Relaxed structures from a DFT study of the bcc Mo(110) / fcc Ir(111) junction

They can include metastable forms and reference structures, such as a clean host or a free molecule. Learned potentials proposed many of the starting structures, and made any amorphous part.

The stack (Ir75Mo70), relaxed in r2SCAN under constraints:
145
Lattice="8.1712 0 0 1.4377 11.8892 0 0 0 34" pbc="T T F"
Mo 1.51 0.425 6.5
Mo 4.531 1.274 6.5
Mo 7.552 2.123 6.5
Mo 2.402 2.972 6.5
Mo 5.423 3.822 6.5
Mo 8.444 4.671 6.5
Mo 3.294 5.52 6.5
Mo 6.315 6.369 6.5
Mo 1.165 7.218 6.5
Mo 4.186 8.068 6.5
Mo 7.207 8.917 6.5
Mo 2.056 9.766 6.5
Mo 5.077 10.615 6.5
Mo 8.098 11.465 6.5
Mo 0 0 8.74
Mo 3.021 0.849 8.74
Mo 6.042 1.698 8.74
Mo 0.892 2.548 8.74
Mo 3.913 3.397 8.74
Mo 6.934 4.246 8.74
Mo 1.783 5.095 8.74
Mo 4.804 5.945 8.74
Mo 7.825 6.794 8.74
Mo 2.675 7.643 8.74
Mo 5.696 8.492 8.74
Mo 8.717 9.341 8.74
Mo 3.567 10.191 8.74
Mo 6.588 11.04 8.74
Mo 7.208 8.918 10.942
Mo 8.108 11.46 10.929
Mo 1.531 0.41 10.991
Mo 4.541 1.287 10.982
Mo 7.565 2.137 10.955
Mo 2.419 2.956 11.005
Mo 5.403 3.844 11.012
Mo 8.427 4.658 10.966
Mo 3.279 5.52 10.999
Mo 6.297 6.373 10.974
Mo 1.172 7.222 10.962
Mo 4.173 8.07 11.02
Mo 2.076 9.748 10.992
Mo 5.085 10.616 10.991
Mo 7.854 6.794 13.143
Mo 9.575 11.876 13.101
Mo 6.068 1.694 13.168
Mo 0.899 2.51 13.221
Mo 6.877 4.26 13.214
Mo 1.717 5.065 13.161
Mo 5.718 8.487 13.19
Mo 8.713 9.352 13.197
Mo 6.603 11.026 13.165
Mo 3.141 0.862 13.288
Mo 3.909 3.433 13.321
Mo 4.707 5.989 13.309
Mo 2.664 7.629 13.316
Mo 3.59 10.213 13.319
Ir 1.369 0.228 15.191
Ir 6.382 6.624 15.248
Mo 7.565 2.144 15.388
Mo 8.305 4.611 15.409
Mo 0.971 7.152 15.427
Ir 4.352 8.529 15.435
Ir 1.945 9.513 15.42
Mo 8.185 11.481 15.444
Ir 4.908 1.764 15.524
Ir 2.869 5.23 15.485
Mo 7.134 9.13 15.477
Ir 5.309 11.125 15.468
Mo 2.394 2.571 15.574
Mo 5.281 4.341 15.683
Ir 3.849 10.314 17.578
Mo 1.034 0.823 17.71
Ir 3.737 0.875 17.699
Ir 6.64 5.535 17.703
Ir 1.221 5.595 17.657
Mo 5.365 7.922 17.697
Ir 8.003 7.907 17.74
Mo 2.549 7.968 17.655
Mo 6.582 10.387 17.736
Mo 6.43 0.847 17.756
Mo 7.981 3.24 17.805
Ir 3.971 5.637 17.826
Ir 9.283 10.355 17.766
Ir 5.225 3.171 17.866
Mo 2.564 3.382 17.869
Ir 3.891 8.761 19.844
Ir 2.434 1.637 19.903
Ir 7.909 1.625 19.909
Ir 1.173 8.758 19.912
Ir 6.578 8.794 19.932
Ir 5.234 11.138 19.931
Ir 2.521 11.165 19.898
Ir 7.948 11.15 19.947
Ir 5.169 1.593 20.023
Ir 1.131 3.999 19.979
Ir 3.889 4.024 20.033
Ir 6.607 4.009 19.995
Ir 2.519 6.423 19.973
Ir 5.276 6.419 19.961
Ir 7.976 6.388 19.991
Ir 2.437 0.034 22.204
Ir 5.169 0.038 22.195
Ir 7.922 0.04 22.201
Ir 1.123 2.432 22.206
Ir 3.834 2.444 22.231
Ir 6.551 2.426 22.208
Ir 2.509 4.805 22.233
Ir 7.939 4.812 22.219
Ir 1.156 7.189 22.18
Ir 3.884 7.198 22.172
Ir 6.605 7.175 22.212
Ir 2.508 9.549 22.203
Ir 5.251 9.569 22.187
Ir 7.974 9.564 22.222
Ir 5.221 4.815 22.256
Ir 1.103 0.849 24.392
Ir 3.827 0.849 24.392
Ir 6.551 0.849 24.392
Ir 2.48 3.227 24.392
Ir 5.204 3.227 24.392
Ir 7.928 3.227 24.392
Ir 1.134 5.604 24.392
Ir 3.857 5.604 24.392
Ir 6.581 5.604 24.392
Ir 2.511 7.982 24.392
Ir 5.234 7.982 24.392
Ir 7.958 7.982 24.392
Ir 3.888 10.36 24.392
Ir 6.611 10.36 24.392
Ir 9.335 10.36 24.392
Ir 2.468 1.645 26.605
Ir 5.191 1.645 26.605
Ir 7.915 1.645 26.605
Ir 1.121 4.022 26.605
Ir 3.845 4.022 26.605
Ir 6.569 4.022 26.605
Ir 2.498 6.4 26.605
Ir 5.222 6.4 26.605
Ir 7.946 6.4 26.605
Ir 1.151 8.778 26.605
Ir 3.875 8.778 26.605
Ir 6.599 8.778 26.605
Ir 2.528 11.156 26.605
Ir 5.252 11.156 26.605
Ir 7.976 11.156 26.605

The stack (Ir75Mo70), relaxed in r2SCAN under constraints:
145
Lattice="8.1712 0 0 1.4377 11.8892 0 0 0 34" pbc="T T F"
Mo 1.51 0.425 6.5
Mo 4.531 1.274 6.5
Mo 7.552 2.123 6.5
Mo 2.402 2.972 6.5
Mo 5.423 3.822 6.5
Mo 8.444 4.671 6.5
Mo 3.294 5.52 6.5
Mo 6.315 6.369 6.5
Mo 1.165 7.218 6.5
Mo 4.186 8.068 6.5
Mo 7.207 8.917 6.5
Mo 2.056 9.766 6.5
Mo 5.077 10.615 6.5
Mo 8.098 11.465 6.5
Mo 0 0 8.74
Mo 3.021 0.849 8.74
Mo 6.042 1.698 8.74
Mo 0.892 2.548 8.74
Mo 3.913 3.397 8.74
Mo 6.934 4.246 8.74
Mo 1.783 5.095 8.74
Mo 4.804 5.945 8.74
Mo 7.825 6.794 8.74
Mo 2.675 7.643 8.74
Mo 5.696 8.492 8.74
Mo 8.717 9.341 8.74
Mo 3.567 10.191 8.74
Mo 6.588 11.04 8.74
Mo 1.506 0.429 10.989
Mo 4.53 1.277 10.98
Mo 7.561 2.103 10.974
Mo 2.422 2.978 10.952
Mo 5.445 3.803 10.956
Mo 8.467 4.682 10.99
Mo 3.308 5.517 10.964
Mo 6.333 6.37 10.976
Mo 1.172 7.214 11.009
Mo 4.18 8.077 10.979
Mo 7.196 8.901 10.976
Mo 2.036 9.754 10.997
Mo 5.053 10.622 10.963
Mo 8.089 11.457 10.975
Mo 4.895 5.89 13.12
Mo 2.988 0.892 13.199
Mo 6.06 1.703 13.223
Mo 0.954 2.541 13.217
Mo 3.985 3.385 13.238
Mo 7.063 4.233 13.166
Mo 1.866 5.119 13.175
Mo 5.67 8.522 13.187
Mo 8.634 9.247 13.183
Mo 3.51 10.224 13.245
Mo 6.53 11.042 13.183
Mo 9.485 11.855 13.231
Mo 2.787 7.62 13.282
Mo 7.823 6.788 13.404
Ir 7.703 2.462 15.442
Mo 3.52 5.051 15.443
Ir 6.396 0.11 15.467
Mo 1.138 0.184 15.498
Ir 2.366 2.549 15.498
Mo 6.214 4.779 15.506
Ir 5.228 7.153 15.454
Mo 1.491 7.298 15.468
Mo 6.73 9.515 15.542
Ir 1.267 9.855 15.513
Ir 5.16 11.703 15.48
Ir 5 2.465 15.575
Mo 0.815 4.782 15.575
Mo 3.892 9.353 15.611
Mo 3.693 1.554 17.687
Ir 6.434 1.64 17.744
Mo 0.948 1.687 17.707
Ir 2.342 4.046 17.717
Ir 7.749 3.989 17.722
Mo 3.694 6.423 17.658
Mo 6.53 6.412 17.667
Ir 2.409 8.74 17.727
Ir 7.921 8.715 17.65
Ir 3.781 11.124 17.715
Ir 6.552 11.126 17.739
Mo 9.206 11.161 17.748
Mo 5.039 4.038 17.777
Ir 0.988 6.358 17.807
Mo 5.18 8.82 17.772
Ir 0.97 0.073 19.871
Ir 3.709 0.068 19.939
Ir 2.359 2.407 19.895
Ir 5.044 2.441 19.916
Ir 7.815 2.428 19.946
Ir 3.747 4.846 19.893
Ir 6.422 4.829 19.889
Ir 5.12 7.184 19.857
Ir 3.784 9.554 19.935
Ir 6.496 9.554 19.936
Ir 6.435 0.051 19.954
Ir 1.001 4.795 19.988
Ir 2.398 7.183 19.97
Ir 7.822 7.188 19.964
Ir 9.235 9.602 19.959
Ir 5.047 0.839 22.206
Ir 2.358 0.858 22.184
Ir 7.793 0.853 22.169
Ir 0.98 3.226 22.189
Ir 3.733 3.221 22.195
Ir 6.435 3.225 22.21
Ir 2.355 5.607 22.191
Ir 5.092 5.587 22.18
Ir 7.827 5.611 22.195
Ir 1.025 7.981 22.226
Ir 3.744 7.983 22.183
Ir 6.483 7.987 22.184
Ir 5.13 10.331 22.181
Ir 2.391 10.356 22.204
Ir 7.873 10.376 22.194
Ir 0.982 1.643 24.376
Ir 3.706 1.643 24.376
Ir 6.43 1.643 24.376
Ir 2.359 4.02 24.376
Ir 5.083 4.02 24.376
Ir 7.807 4.02 24.376
Ir 1.012 6.398 24.376
Ir 3.736 6.398 24.376
Ir 6.46 6.398 24.376
Ir 2.39 8.776 24.376
Ir 5.113 8.776 24.376
Ir 7.837 8.776 24.376
Ir 3.767 11.154 24.376
Ir 6.49 11.154 24.376
Ir 9.214 11.154 24.376
Ir 0.97 0.061 26.589
Ir 3.693 0.061 26.589
Ir 6.417 0.061 26.589
Ir 2.347 2.438 26.589
Ir 5.07 2.438 26.589
Ir 7.794 2.438 26.589
Ir 1 4.816 26.589
Ir 3.724 4.816 26.589
Ir 6.447 4.816 26.589
Ir 2.377 7.194 26.589
Ir 5.101 7.194 26.589
Ir 7.824 7.194 26.589
Ir 3.754 9.572 26.589
Ir 6.478 9.572 26.589
Ir 9.201 9.572 26.589

The stack (Ir75Mo70), relaxed in r2SCAN under constraints:
145
Lattice="8.1712 0 0 1.4377 11.8892 0 0 0 34" pbc="T T F"
Mo 1.51 0.425 6.5
Mo 4.531 1.274 6.5
Mo 7.552 2.123 6.5
Mo 2.402 2.972 6.5
Mo 5.423 3.822 6.5
Mo 8.444 4.671 6.5
Mo 3.294 5.52 6.5
Mo 6.315 6.369 6.5
Mo 1.165 7.218 6.5
Mo 4.186 8.068 6.5
Mo 7.207 8.917 6.5
Mo 2.056 9.766 6.5
Mo 5.077 10.615 6.5
Mo 8.098 11.465 6.5
Mo 0 0 8.74
Mo 3.021 0.849 8.74
Mo 6.042 1.698 8.74
Mo 0.892 2.548 8.74
Mo 3.913 3.397 8.74
Mo 6.934 4.246 8.74
Mo 1.783 5.095 8.74
Mo 4.804 5.945 8.74
Mo 7.825 6.794 8.74
Mo 2.675 7.643 8.74
Mo 5.696 8.492 8.74
Mo 8.717 9.341 8.74
Mo 3.567 10.191 8.74
Mo 6.588 11.04 8.74
Mo 2.392 2.974 10.948
Mo 1.514 0.425 10.993
Mo 4.531 1.282 10.956
Mo 7.542 2.132 10.982
Mo 5.402 3.835 11.004
Mo 8.422 4.674 10.965
Mo 3.288 5.508 10.954
Mo 6.307 6.358 11.003
Mo 1.166 7.226 10.968
Mo 4.208 8.058 10.978
Mo 7.218 8.9 11.005
Mo 2.066 9.77 10.992
Mo 5.093 10.613 10.981
Mo 8.105 11.449 10.976
Mo 1.733 5.095 13.132
Mo 0.009 0.022 13.229
Mo 3.06 0.875 13.181
Mo 6.038 1.688 13.156
Mo 0.868 2.556 13.2
Mo 3.822 3.388 13.247
Mo 2.714 7.616 13.151
Mo 5.735 8.505 13.244
Mo 8.762 9.332 13.239
Mo 3.614 10.161 13.207
Mo 6.634 11.053 13.235
Mo 6.891 4.226 13.273
Mo 4.757 5.938 13.281
Mo 7.832 6.759 13.273
Ir 1.692 0.266 15.276
Ir 5.28 4.069 15.348
Mo 4.728 1.422 15.393
Ir 7.419 2.261 15.39
Ir 8.431 4.81 15.428
Ir 2.937 5.169 15.43
Ir 6.218 6.605 15.401
Ir 1.354 7.319 15.392
Mo 4.095 8.044 15.42
Mo 1.984 2.772 15.532
Mo 7.308 8.931 15.535
Mo 2.121 9.784 15.458
Mo 5.291 10.654 15.463
Mo 8.258 11.459 15.512
Mo 1.54 5.805 17.627
Mo 4.343 5.803 17.61
Ir 5.626 8.149 17.627
Ir 6.85 0.978 17.727
Mo 5.698 3.279 17.72
Mo 8.292 3.338 17.713
Mo 2.96 3.385 17.733
Ir 2.847 8.102 17.686
Mo 4.118 10.468 17.727
Ir 6.943 10.521 17.69
Mo 4.082 0.876 17.755
Ir 1.441 1.02 17.788
Ir 7.039 5.685 17.754
Ir 8.374 8.105 17.771
Ir 1.491 10.533 17.81
Ir 2.831 1.803 19.921
Ir 5.508 1.772 19.915
Ir 6.946 4.132 19.924
Ir 1.517 4.157 19.884
Ir 4.251 4.188 19.862
Ir 2.89 6.494 19.885
Ir 5.602 6.539 19.894
Ir 8.33 6.517 19.935
Ir 4.255 8.911 19.906
Ir 6.962 8.91 19.944
Ir 5.577 11.275 19.932
Ir 8.276 1.791 19.954
Ir 1.503 8.93 19.977
Ir 2.878 11.297 19.963
Ir 8.299 11.305 19.993
Ir 0.073 0.195 22.205
Ir 2.812 0.183 22.193
Ir 5.532 0.198 22.209
Ir 1.455 2.581 22.189
Ir 4.191 2.567 22.164
Ir 6.926 2.596 22.188
Ir 2.855 4.969 22.177
Ir 5.581 4.973 22.175
Ir 8.31 4.975 22.192
Ir 1.501 7.331 22.174
Ir 4.234 7.312 22.19
Ir 6.953 7.345 22.189
Ir 2.882 9.697 22.166
Ir 5.587 9.686 22.185
Ir 8.314 9.706 22.178
Ir 1.457 0.995 24.368
Ir 4.181 0.995 24.368
Ir 6.904 0.995 24.368
Ir 2.834 3.373 24.368
Ir 5.558 3.373 24.368
Ir 8.281 3.373 24.368
Ir 1.487 5.751 24.368
Ir 4.211 5.751 24.368
Ir 6.935 5.751 24.368
Ir 2.864 8.129 24.368
Ir 5.588 8.129 24.368
Ir 8.312 8.129 24.368
Ir 1.518 10.507 24.368
Ir 4.241 10.507 24.368
Ir 6.965 10.507 24.368
Ir 2.821 1.791 26.581
Ir 5.545 1.791 26.581
Ir 8.269 1.791 26.581
Ir 1.475 4.169 26.581
Ir 4.198 4.169 26.581
Ir 6.922 4.169 26.581
Ir 2.852 6.547 26.581
Ir 5.575 6.547 26.581
Ir 8.299 6.547 26.581
Ir 1.505 8.925 26.581
Ir 4.229 8.925 26.581
Ir 6.952 8.925 26.581
Ir 2.882 11.302 26.581
Ir 5.606 11.302 26.581
Ir 8.329 11.302 26.581

One of the parted halves (Ir75), relaxed in r2SCAN with the first 30 atoms held:
75
Lattice="8.1712 0 0 1.4377 11.8892 0 0 0 34" pbc="T T F"
Ir 0.982 1.643 24.376
Ir 3.706 1.643 24.376
Ir 6.43 1.643 24.376
Ir 2.359 4.02 24.376
Ir 5.083 4.02 24.376
Ir 7.807 4.02 24.376
Ir 1.012 6.398 24.376
Ir 3.736 6.398 24.376
Ir 6.46 6.398 24.376
Ir 2.39 8.776 24.376
Ir 5.113 8.776 24.376
Ir 7.837 8.776 24.376
Ir 3.767 11.154 24.376
Ir 6.49 11.154 24.376
Ir 9.214 11.154 24.376
Ir 0.97 0.061 26.589
Ir 3.693 0.061 26.589
Ir 6.417 0.061 26.589
Ir 2.347 2.438 26.589
Ir 5.07 2.438 26.589
Ir 7.794 2.438 26.589
Ir 1 4.816 26.589
Ir 3.724 4.816 26.589
Ir 6.447 4.816 26.589
Ir 2.377 7.194 26.589
Ir 5.101 7.194 26.589
Ir 7.824 7.194 26.589
Ir 3.754 9.572 26.589
Ir 6.478 9.572 26.589
Ir 9.201 9.572 26.589
Ir 0.99 1.633 17.802
Ir 3.714 1.633 17.802
Ir 6.438 1.633 17.802
Ir 2.368 4.01 17.802
Ir 5.091 4.01 17.802
Ir 7.815 4.01 17.802
Ir 1.021 6.389 17.802
Ir 3.745 6.388 17.802
Ir 6.469 6.388 17.802
Ir 2.398 8.766 17.801
Ir 5.12 8.766 17.801
Ir 7.844 8.766 17.801
Ir 3.774 11.144 17.801
Ir 6.498 11.144 17.801
Ir 9.221 11.145 17.801
Ir 0.978 0.052 19.963
Ir 3.702 0.052 19.964
Ir 6.425 0.052 19.964
Ir 2.356 2.43 19.964
Ir 5.079 2.43 19.964
Ir 7.803 2.43 19.964
Ir 1.009 4.808 19.964
Ir 3.733 4.808 19.964
Ir 6.456 4.808 19.964
Ir 2.385 7.186 19.964
Ir 5.11 7.186 19.964
Ir 7.833 7.186 19.963
Ir 3.762 9.564 19.963
Ir 6.486 9.563 19.964
Ir 9.21 9.564 19.963
Ir 2.342 0.848 22.175
Ir 5.066 0.847 22.175
Ir 7.789 0.847 22.175
Ir 0.995 3.225 22.175
Ir 3.719 3.225 22.175
Ir 6.443 3.225 22.175
Ir 2.373 5.604 22.175
Ir 5.096 5.603 22.175
Ir 7.82 5.603 22.175
Ir 1.026 7.981 22.175
Ir 3.749 7.981 22.175
Ir 6.473 7.981 22.175
Ir 2.403 10.359 22.175
Ir 5.126 10.359 22.175
Ir 7.85 10.359 22.175
